Relaxed structures from a DFT study of a free-standing (-111) film of 6 cation layers cut from monoclinic (P21/c) HfO2; bare, doped with 1 Nb for Hf and 1 N for O per 44 Å² cell

They can include metastable forms, forms that only their symmetry keeps from distorting, and reference structures, such as a clean host or a free molecule. Many lattices were held, and may come from another functional. Learned potentials proposed many of the starting structures, and made any amorphous part.

A film (23 Hf, 1 N, 1 Nb and 47 O atoms), relaxed in r2SCAN+rVV10:
72
Lattice="6.6928 0 0 3.2212 6.5086 0 0 0 32.2" pbc="T T F"
O 8.472 4.341 7
O 5.516 3.49 7.439
O 0.29 0.146 7.555
O 3.373 2.318 7.902
Hf 3.535 4.43 7.889
Hf 5.361 1.546 8.159
O 7.218 6.468 8.184
Hf 2.069 0.837 8.448
Hf 7.12 4.414 8.432
O 7.309 2.278 8.939
O 5.126 5.363 9.149
O 2.354 4.513 9.493
O 5.113 1.849 10.118
O 2.353 1.118 10.497
O 6.862 4.203 10.728
Hf 7.067 2.039 11.041
O 3.407 6.505 11.165
Hf 5.351 5.577 11.271
Hf 8.806 4.944 11.471
O 4.055 4.042 11.614
Hf 3.844 2.024 11.744
O 7.308 6.359 12.031
O 1.885 2.918 12.251
O 5.77 2.142 12.613
O 5.14 6.028 13.28
O 9.042 5.214 13.653
O 3.612 1.802 13.874
Hf 7.069 6.122 14.17
O 6.873 4.095 14.296
Hf 2.116 3.213 14.439
Hf 5.58 2.541 14.614
O 0.825 1.657 14.745
Hf 3.851 6.136 14.859
O 4.087 3.954 15.177
O 5.347 0.536 15.384
O 5.785 6.235 15.755
O 1.916 3.629 16.424
O 5.825 2.824 16.799
O 3.614 5.919 17.006
Hf 3.85 3.736 17.32
O 3.654 1.707 17.442
Hf 5.59 0.819 17.575
Hf 2.364 0.147 17.739
O 7.519 5.772 17.875
Hf 7.324 3.747 18.009
O 0.868 1.558 18.315
O 5.35 4.655 18.527
O 2.562 3.864 18.899
O 5.397 1.201 19.578
O 2.604 0.423 19.92
O 7.089 3.509 20.141
Hf 7.336 1.326 20.441
O 3.659 5.824 20.626
Hf 5.595 4.917 20.707
Hf 2.354 4.264 20.907
O 4.315 3.358 20.99
Hf 4.095 1.308 21.158
O 7.536 5.65 21.486
N 2.134 2.229 21.751
O 6.039 1.502 22.083
O 5.371 5.306 22.709
O 2.546 4.488 23.08
O 3.856 1.04 23.307
Nb 2.372 2.487 23.603
Hf 7.289 5.437 23.761
Hf 5.811 1.797 24.018
O 7.219 3.361 24.027
O 1.179 1.05 24.244
Hf 4.182 5.397 24.289
O 4.161 3.186 24.51
O 8.929 6.381 24.746
O 5.921 5.455 25.2

A film (23 Hf, 1 N, 1 Nb and 47 O atoms), relaxed in r2SCAN+rVV10:
72
Lattice="6.6928 0 0 3.2212 6.5086 0 0 0 32.2" pbc="T T F"
O 8.469 4.314 6.998
O 5.514 3.464 7.435
O 0.287 0.12 7.552
O 3.371 2.292 7.898
Hf 3.532 4.404 7.886
Hf 5.357 1.52 8.156
O 7.215 6.441 8.181
Hf 2.067 0.811 8.445
Hf 7.117 4.387 8.429
O 7.305 2.251 8.936
O 5.124 5.337 9.146
O 2.351 4.484 9.491
O 5.109 1.824 10.115
O 2.348 1.093 10.494
O 6.858 4.176 10.726
Hf 7.062 2.012 11.039
O 3.402 6.478 11.159
Hf 5.346 5.551 11.268
Hf 8.801 4.918 11.468
O 4.052 4.016 11.616
Hf 3.84 1.997 11.742
O 7.302 6.333 12.028
O 1.881 2.892 12.249
O 5.766 2.108 12.612
O 5.133 6.01 13.277
O 9.036 5.191 13.649
O 3.607 1.775 13.872
Hf 7.063 6.097 14.167
O 6.864 4.069 14.281
Hf 2.109 3.189 14.435
Hf 5.573 2.517 14.612
O 0.82 1.633 14.752
Hf 3.844 6.111 14.855
O 4.078 3.929 15.169
O 5.342 0.51 15.382
O 5.781 6.199 15.757
O 1.903 3.631 16.415
O 5.816 2.804 16.791
O 3.605 5.898 17.002
Hf 3.841 3.714 17.315
O 3.644 1.681 17.41
Hf 5.583 0.799 17.568
Hf 2.353 0.13 17.737
O 7.516 5.758 17.907
Hf 7.315 3.727 18.004
O 0.855 1.543 18.303
O 5.344 4.635 18.512
O 2.553 3.794 18.893
O 5.384 1.236 19.567
O 2.591 0.438 19.925
O 7.082 3.507 20.149
Hf 7.319 1.326 20.435
O 3.617 5.815 20.484
Hf 5.573 4.923 20.693
Hf 2.346 4.283 20.894
O 4.28 3.363 21.019
Hf 4.092 1.322 21.142
O 7.524 5.661 21.465
O 2.118 2.234 21.69
O 6.056 1.503 22.064
N 5.26 5.415 22.704
O 2.546 4.507 23.026
O 3.856 1.088 23.255
Hf 2.418 2.546 23.738
Hf 7.3 5.44 23.691
Hf 5.806 1.816 24.02
O 7.173 3.407 24.023
Nb 4.283 5.48 24.23
O 1.115 1.053 24.335
O 4.205 3.238 24.595
O 8.883 6.378 24.69
O 5.869 5.496 25.202

A film (23 Hf, 1 N, 1 Nb and 47 O atoms), relaxed in r2SCAN+rVV10:
72
Lattice="6.6928 0 0 3.2212 6.5086 0 0 0 32.1" pbc="T T F"
O 8.462 4.335 6.999
O 5.507 3.484 7.437
O 0.28 0.14 7.553
O 3.364 2.311 7.897
Hf 3.525 4.424 7.887
Hf 5.351 1.539 8.158
O 7.209 6.462 8.185
Hf 2.06 0.831 8.446
Hf 7.11 4.407 8.43
O 7.299 2.272 8.938
O 5.117 5.357 9.147
O 2.344 4.503 9.492
O 5.102 1.845 10.116
O 2.342 1.113 10.496
O 6.851 4.197 10.726
Hf 7.056 2.033 11.04
O 3.395 6.499 11.159
Hf 5.34 5.571 11.269
Hf 8.794 4.939 11.468
O 4.045 4.037 11.616
Hf 3.833 2.018 11.742
O 7.296 6.354 12.029
O 1.874 2.913 12.249
O 5.76 2.132 12.612
O 5.127 6.029 13.277
O 9.03 5.21 13.65
O 3.601 1.797 13.872
Hf 7.057 6.118 14.168
O 6.861 4.09 14.289
Hf 2.105 3.21 14.434
Hf 5.568 2.535 14.612
O 7.507 1.654 14.747
Hf 3.837 6.134 14.856
O 4.076 3.95 15.172
O 5.335 0.532 15.382
O 5.772 6.224 15.752
O 1.905 3.631 16.42
O 5.814 2.821 16.796
O 3.601 5.921 17.005
Hf 3.838 3.733 17.312
O 3.639 1.705 17.426
Hf 5.576 0.819 17.583
Hf 2.349 0.147 17.733
O 7.507 5.769 17.871
Hf 7.311 3.746 18.002
O 0.859 1.559 18.323
O 5.331 4.651 18.523
O 2.556 3.857 18.898
O 5.366 1.225 19.576
O 2.613 0.392 19.9
O 7.069 3.537 20.126
Hf 7.337 1.335 20.453
O 3.643 5.829 20.632
Hf 5.574 4.922 20.685
Hf 2.336 4.236 20.901
O 4.314 3.377 21.028
Hf 4.053 1.329 21.15
O 7.504 5.63 21.564
N 2.125 2.232 21.689
O 6.011 1.509 22.086
O 5.355 5.404 22.71
O 2.557 4.549 23.094
O 3.85 1.033 23.323
Hf 2.365 2.495 23.667
Nb 7.282 5.443 23.724
O 7.129 3.465 23.914
Hf 5.766 1.825 24.002
Hf 4.135 5.425 24.241
O 1.041 1.051 24.373
O 4.241 3.267 24.564
O 8.795 6.335 24.72
O 6.043 5.536 25.101

A bulk crystal (NbNO), relaxed in r2SCAN+rVV10 with the lattice free:
{"group": "P2_1/c", "cell": {"a": 4.97, "b": 5.035, "c": 5.186, "beta": 99.66}, "sites": [["N", "4e", 0.4437, 0.745, 0.976], ["Nb", "4e", 0.2928, 0.0478, 0.2192], ["O", "4e", 0.0612, 0.1771, 0.8485]]}

A film (23 Hf, 1 N, 1 Nb and 47 O atoms), relaxed in r2SCAN+rVV10:
72
Lattice="6.6928 0 0 3.2212 6.5086 0 0 0 32.2" pbc="T T F"
O 8.472 4.335 7.009
O 5.516 3.486 7.447
O 0.29 0.143 7.564
O 3.373 2.315 7.914
Hf 3.535 4.427 7.898
Hf 5.36 1.542 8.168
O 7.217 6.464 8.188
Hf 7.12 4.41 8.44
Hf 2.07 0.833 8.457
O 7.309 2.274 8.949
O 5.126 5.36 9.158
O 2.352 4.512 9.502
O 5.113 1.842 10.127
O 2.353 1.113 10.507
O 6.862 4.199 10.738
Hf 7.067 2.035 11.05
O 3.407 6.501 11.178
Hf 5.35 5.573 11.28
Hf 8.805 4.94 11.481
O 4.054 4.037 11.619
Hf 3.842 2.02 11.754
O 7.308 6.355 12.043
O 1.884 2.914 12.263
O 5.769 2.143 12.621
O 5.14 6.016 13.289
O 9.044 5.204 13.664
O 3.612 1.8 13.883
Hf 7.068 6.118 14.18
O 6.876 4.092 14.32
Hf 2.117 3.209 14.454
Hf 5.58 2.534 14.621
O 0.823 1.652 14.747
Hf 3.851 6.133 14.869
O 4.089 3.947 15.195
O 5.347 0.532 15.387
O 5.781 6.246 15.76
O 1.927 3.607 16.449
O 5.824 2.81 16.803
O 3.613 5.908 17.013
Hf 3.857 3.725 17.33
O 3.652 1.707 17.479
Hf 5.593 0.807 17.588
Hf 2.363 0.135 17.75
O 7.517 5.757 17.854
Hf 7.311 3.737 18.015
O 0.883 1.552 18.322
O 5.351 4.638 18.516
O 2.561 3.904 18.951
O 5.403 1.19 19.567
O 2.596 0.362 19.933
O 7.093 3.495 20.121
Hf 0.645 1.296 20.462
Hf 5.596 4.895 20.717
O 3.632 5.763 20.659
O 4.293 3.351 20.928
Nb 2.331 4.187 20.917
Hf 4.09 1.308 21.146
O 7.605 5.578 21.414
N 2.153 2.305 21.619
O 6.039 1.556 22.049
O 5.425 5.262 22.694
O 2.623 4.508 22.982
O 3.893 1.01 23.237
Hf 2.429 2.491 23.677
Hf 7.307 5.413 23.782
Hf 5.844 1.779 24.016
O 7.233 3.368 24.08
O 1.129 0.978 24.16
Hf 4.198 5.399 24.277
O 4.237 3.185 24.569
O 8.918 6.339 24.758
O 5.941 5.52 25.191

A film (23 Hf, 1 N, 1 Nb and 47 O atoms), relaxed in r2SCAN+rVV10:
72
Lattice="6.6928 0 0 3.2212 6.5086 0 0 0 32.2" pbc="T T F"
O 8.462 4.349 7.01
O 5.507 3.498 7.449
O 0.28 0.156 7.566
O 3.364 2.328 7.915
Hf 3.525 4.44 7.899
Hf 5.351 1.555 8.17
O 7.208 6.477 8.193
Hf 7.111 4.423 8.442
Hf 2.06 0.846 8.459
O 7.299 2.287 8.951
O 5.117 5.372 9.159
O 2.343 4.524 9.503
O 5.103 1.857 10.129
O 2.343 1.126 10.508
O 6.852 4.211 10.739
Hf 7.056 2.047 11.053
O 0.175 0.005 11.178
Hf 5.341 5.585 11.281
Hf 8.795 4.952 11.481
O 4.044 4.05 11.622
Hf 3.834 2.033 11.756
O 7.298 6.368 12.043
O 1.874 2.927 12.262
O 5.759 2.153 12.625
O 5.129 6.033 13.29
O 9.034 5.218 13.665
O 3.603 1.813 13.886
Hf 7.06 6.13 14.18
O 6.863 4.103 14.314
Hf 2.106 3.221 14.451
Hf 5.57 2.546 14.628
O 7.507 1.663 14.748
Hf 3.841 6.146 14.868
O 4.079 3.962 15.2
O 5.335 0.543 15.393
O 5.775 6.25 15.761
O 1.903 3.617 16.439
O 5.828 2.811 16.815
O 3.607 5.947 17.018
Hf 3.834 3.74 17.337
O 3.644 1.718 17.478
Hf 5.582 0.826 17.601
Hf 2.352 0.148 17.749
O 7.502 5.782 17.876
Hf 7.309 3.759 18.026
O 0.878 1.565 18.401
O 5.334 4.657 18.526
O 2.543 3.92 18.902
O 5.42 1.233 19.587
O 2.585 0.387 19.901
O 7.047 3.487 20.138
Nb 0.676 1.316 20.489
O 3.645 5.902 20.634
Hf 5.582 4.907 20.727
Hf 2.302 4.239 20.928
O 4.27 3.37 20.992
Hf 4.064 1.314 21.136
O 7.513 5.648 21.438
N 2.046 2.177 21.624
O 6.064 1.514 22.017
O 5.349 5.307 22.7
O 2.561 4.499 23.034
O 3.884 1.057 23.227
Hf 2.383 2.488 23.693
Hf 7.265 5.434 23.763
Hf 5.804 1.794 24.013
O 7.164 3.378 24.008
O 1.09 1.007 24.253
Hf 4.155 5.404 24.3
O 4.197 3.188 24.593
O 8.867 6.364 24.752
O 5.912 5.515 25.19

A film (23 Hf, 1 N, 1 Nb and 47 O atoms), relaxed in r2SCAN+rVV10:
72
Lattice="6.6928 0 0 3.2212 6.5086 0 0 0 32.2" pbc="T T F"
O 8.464 4.332 7.01
O 5.509 3.482 7.448
O 0.282 0.139 7.565
O 3.366 2.311 7.914
Hf 3.527 4.423 7.899
Hf 5.353 1.538 8.17
O 7.21 6.46 8.192
Hf 7.113 4.406 8.442
Hf 2.062 0.83 8.458
O 7.301 2.27 8.95
O 5.119 5.356 9.159
O 2.345 4.507 9.503
O 5.105 1.84 10.129
O 2.344 1.11 10.508
O 6.854 4.195 10.739
Hf 7.058 2.031 11.052
O 3.398 6.497 11.176
Hf 5.342 5.569 11.281
Hf 8.797 4.936 11.481
O 4.046 4.034 11.624
Hf 3.835 2.016 11.755
O 7.299 6.351 12.042
O 1.876 2.91 12.261
O 5.761 2.135 12.624
O 5.131 6.018 13.29
O 9.032 5.206 13.664
O 3.604 1.793 13.885
Hf 7.059 6.114 14.18
O 6.864 4.087 14.31
Hf 2.108 3.204 14.449
Hf 5.571 2.531 14.627
O 7.507 1.647 14.75
Hf 3.839 6.129 14.869
O 4.08 3.946 15.187
O 5.336 0.528 15.4
O 5.773 6.23 15.763
O 1.908 3.609 16.433
O 5.819 2.806 16.814
O 3.603 5.914 17.013
Hf 3.844 3.728 17.329
O 3.64 1.698 17.446
Hf 5.57 0.808 17.594
Hf 2.352 0.135 17.743
O 7.509 5.758 17.862
Hf 7.32 3.737 18.021
O 0.842 1.534 18.355
O 5.348 4.648 18.53
O 2.558 3.869 18.898
O 5.322 1.195 19.614
O 2.665 0.409 19.911
O 7.086 3.505 20.153
Hf 7.34 1.32 20.472
O 3.694 5.809 20.622
Hf 5.628 4.926 20.716
Hf 2.352 4.249 20.919
O 4.342 3.297 20.951
Nb 4.049 1.355 21.164
O 7.548 5.688 21.44
N 2.214 2.183 21.639
O 5.988 1.533 22.042
O 5.39 5.21 22.706
O 2.575 4.487 23.04
O 3.887 1.015 23.206
Hf 2.404 2.471 23.692
Hf 7.288 5.396 23.769
Hf 5.817 1.769 24.025
O 7.2 3.346 24.067
O 1.1 0.956 24.163
Hf 4.174 5.381 24.291
O 4.216 3.15 24.591
O 8.875 6.347 24.768
O 5.924 5.509 25.19

A film (23 Hf, 1 N, 1 Nb and 47 O atoms), relaxed in r2SCAN+rVV10:
72
Lattice="6.6928 0 0 3.2212 6.5086 0 0 0 32.2" pbc="T T F"
O 8.466 4.331 7.019
O 5.509 3.485 7.461
O 0.286 0.135 7.569
O 3.367 2.309 7.912
Hf 3.525 4.421 7.913
Hf 5.354 1.537 8.169
O 7.209 6.459 8.191
Hf 2.064 0.831 8.458
Hf 7.119 4.407 8.452
O 7.301 2.27 8.95
O 5.122 5.358 9.173
O 2.347 4.503 9.517
O 5.104 1.831 10.128
O 2.344 1.112 10.505
O 6.854 4.195 10.747
Hf 7.06 2.035 11.048
O 3.402 6.501 11.174
Hf 5.334 5.565 11.273
Hf 8.798 4.947 11.516
O 4.052 4.031 11.616
Hf 3.833 2.017 11.75
O 7.257 6.346 12.058
O 1.878 2.902 12.264
O 5.757 2.141 12.616
O 5.093 5.998 13.338
N 9.109 5.265 13.719
O 3.608 1.792 13.886
Hf 7.091 6.111 14.193
O 6.875 4.07 14.31
Hf 2.139 3.239 14.437
Hf 5.568 2.538 14.611
O 0.804 1.571 14.707
Nb 3.794 6.129 14.809
O 4.1 3.946 15.194
O 5.326 0.571 15.425
O 5.759 6.189 15.755
O 1.907 3.557 16.433
O 5.82 2.811 16.809
O 3.586 5.896 16.923
Hf 3.842 3.71 17.32
O 3.65 1.684 17.451
Hf 5.584 0.803 17.569
Hf 2.352 0.127 17.72
O 7.511 5.75 17.868
Hf 7.316 3.73 18.01
O 0.852 1.518 18.304
O 5.326 4.655 18.522
O 2.55 3.842 18.897
O 5.39 1.195 19.573
O 2.583 0.424 19.931
O 7.071 3.491 20.139
Hf 7.317 1.316 20.438
O 3.634 5.81 20.576
Hf 5.575 4.91 20.709
Hf 2.336 4.274 20.911
O 4.28 3.346 21.008
Hf 4.092 1.304 21.14
O 7.518 5.645 21.453
O 2.112 2.228 21.684
O 6.047 1.499 22.064
O 5.335 5.333 22.688
O 2.562 4.488 23.033
O 3.849 1.065 23.241
Hf 2.397 2.506 23.734
Hf 7.26 5.438 23.75
Hf 5.799 1.798 24.022
O 7.164 3.384 24.004
O 1.093 1.024 24.276
Hf 4.153 5.422 24.292
O 4.176 3.196 24.627
O 8.864 6.363 24.743
O 5.908 5.513 25.181

A film (23 Hf, 1 N, 1 Nb and 47 O atoms), relaxed in r2SCAN+rVV10:
72
Lattice="6.6928 0 0 3.2212 6.5086 0 0 0 32.2" pbc="T T F"
O 8.461 4.349 7.009
O 5.504 3.502 7.448
O 0.278 0.161 7.565
O 3.361 2.336 7.928
Hf 3.523 4.446 7.898
Hf 5.347 1.559 8.17
O 7.202 6.481 8.177
Hf 7.108 4.428 8.439
Hf 2.057 0.849 8.46
O 7.297 2.292 8.953
O 5.114 5.377 9.161
O 2.337 4.544 9.499
O 5.102 1.845 10.13
O 2.342 1.123 10.51
O 6.849 4.217 10.737
Hf 7.053 2.05 11.053
O 0.178 0.009 11.2
Hf 5.339 5.587 11.287
Hf 8.793 4.951 11.479
O 4.039 4.051 11.608
Hf 3.83 2.036 11.757
O 7.299 6.367 12.053
O 1.872 2.931 12.256
O 5.753 2.174 12.619
O 5.141 6.004 13.31
O 9.029 5.211 13.662
O 3.598 1.803 13.882
Hf 7.066 6.123 14.179
O 6.861 4.108 14.346
Hf 2.105 3.211 14.463
Hf 5.568 2.542 14.627
O 7.502 1.649 14.714
Hf 3.824 6.135 14.864
O 4.088 3.954 15.192
O 5.334 0.534 15.376
O 5.774 6.297 15.808
O 1.907 3.603 16.431
O 5.818 2.766 16.809
O 3.607 5.913 16.974
Hf 3.842 3.705 17.351
O 3.633 1.651 17.531
Hf 5.589 0.805 17.584
Nb 2.34 0.037 17.747
O 7.512 5.765 17.792
Hf 7.302 3.739 18.026
O 0.92 1.473 18.294
N 5.365 4.735 18.482
O 2.541 3.898 18.898
O 5.445 1.159 19.576
O 2.629 0.44 19.915
O 7.104 3.455 20.146
Hf 0.672 1.299 20.449
O 3.672 5.807 20.64
Hf 5.61 4.897 20.686
Hf 2.372 4.262 20.925
O 4.311 3.328 20.975
Hf 4.135 1.293 21.148
O 7.552 5.631 21.44
O 2.155 2.21 21.696
O 6.082 1.504 22.068
O 5.382 5.294 22.698
O 2.593 4.463 23.042
O 3.889 1.042 23.242
Hf 2.434 2.483 23.747
Hf 7.291 5.412 23.759
Hf 5.837 1.775 24.031
O 7.207 3.359 24.036
O 1.131 0.994 24.269
Hf 4.192 5.397 24.293
O 4.214 3.17 24.635
O 8.9 6.342 24.746
O 5.944 5.495 25.191

A film (23 Hf, 1 N, 1 Nb and 47 O atoms), relaxed in r2SCAN+rVV10:
72
Lattice="6.6928 0 0 3.2212 6.5086 0 0 0 32.2" pbc="T T F"
O 8.452 4.333 7.018
O 5.495 3.486 7.454
O 0.27 0.144 7.57
O 3.353 2.32 7.933
Hf 3.514 4.429 7.907
Hf 5.339 1.542 8.174
O 7.193 6.465 8.183
Hf 7.098 4.412 8.448
Hf 2.049 0.832 8.464
O 7.289 2.275 8.956
O 5.107 5.36 9.167
O 2.327 4.525 9.51
O 5.095 1.832 10.134
O 2.33 1.11 10.515
O 6.84 4.196 10.747
Hf 7.046 2.033 11.056
O 3.389 6.5 11.198
Hf 5.328 5.57 11.296
Hf 8.785 4.938 11.489
O 4.03 4.031 11.62
Hf 3.822 2.015 11.757
O 7.289 6.351 12.048
O 1.864 2.914 12.268
O 5.747 2.144 12.626
O 5.126 5.988 13.309
O 9.019 5.202 13.684
O 3.592 1.787 13.883
Hf 7.04 6.102 14.184
O 6.859 4.076 14.334
Hf 2.1 3.195 14.453
Hf 5.563 2.521 14.622
O 7.5 1.637 14.733
Hf 3.816 6.123 14.908
O 4.087 3.928 15.203
O 5.309 0.538 15.414
O 5.776 6.208 15.779
O 1.907 3.607 16.441
O 5.845 2.739 16.833
N 3.531 5.971 17.08
Hf 3.856 3.73 17.332
O 3.666 1.689 17.422
Nb 5.652 0.754 17.57
Hf 2.347 0.158 17.739
O 7.563 5.808 17.888
Hf 7.337 3.735 18.018
O 0.886 1.605 18.351
O 5.399 4.643 18.516
O 2.563 3.825 18.915
O 5.427 1.156 19.521
O 2.608 0.423 19.935
O 7.095 3.494 20.173
Hf 0.665 1.32 20.442
O 3.667 5.813 20.598
Hf 5.607 4.907 20.708
Hf 2.367 4.275 20.911
O 4.313 3.336 20.985
Hf 4.122 1.301 21.129
O 7.553 5.655 21.452
O 2.151 2.222 21.685
O 6.066 1.506 22.047
O 5.375 5.301 22.693
O 2.592 4.477 23.038
O 3.88 1.057 23.229
Hf 2.43 2.497 23.734
Hf 7.292 5.427 23.75
Hf 5.828 1.789 24.013
O 7.198 3.373 24.016
O 1.122 1.007 24.249
Hf 4.186 5.41 24.291
O 4.211 3.182 24.627
O 8.894 6.359 24.74
O 5.94 5.511 25.182
